Relaxed structures: Im-3m Mo(110) on P63/mmc WS2(0001)

6 cells of Mo(110) on 5 of WS2(0001), with [1-1-1] along [1-100]; the film is strained by +2.7% and +0.6% in the plane and −1.2% along its normal. The learned potential PET-MAD placed the film on the substrate, for up to three pairs of terminations. DFT then relaxed up to 6 Å on each side of the interface, with the rest of the substrate held and the rest of the film rigid, and the same atoms of each slab alone.

The strained slab of Im-3m Mo(110) alone (Mo36), relaxed in r2SCAN+rVV10:
36
Lattice="0 5.4861 0 -7.9185 -2.7431 0 0 0 24" pbc="T T F"
Mo -7.755 -1.199 6.601
Mo -2.476 -0.285 6.601
Mo -5.116 0.629 6.601
Mo -7.755 1.544 6.601
Mo -2.476 2.458 6.601
Mo -5.116 3.372 6.601
Mo -3.796 -1.2 8.687
Mo -6.436 -0.285 8.687
Mo -1.157 0.629 8.687
Mo -3.796 1.543 8.687
Mo -6.436 2.458 8.687
Mo -1.157 3.372 8.687
Mo -7.755 -1.2 10.874
Mo -2.476 -0.285 10.874
Mo -5.116 0.629 10.874
Mo -7.755 1.543 10.874
Mo -2.476 2.458 10.874
Mo -5.116 3.372 10.874
Mo -3.796 -1.2 13.09
Mo -6.436 -0.285 13.09
Mo -1.157 0.629 13.09
Mo -3.796 1.544 13.09
Mo -6.436 2.458 13.09
Mo -1.157 3.372 13.09
Mo -7.754 -1.199 15.295
Mo -2.475 -0.284 15.295
Mo -5.114 0.63 15.295
Mo -7.754 1.544 15.295
Mo -2.475 2.459 15.295
Mo -5.114 3.373 15.295
Mo -3.793 -1.2 17.369
Mo -6.433 -0.285 17.369
Mo -1.154 0.629 17.369
Mo -3.793 1.543 17.369
Mo -6.433 2.458 17.369
Mo -1.154 3.372 17.369
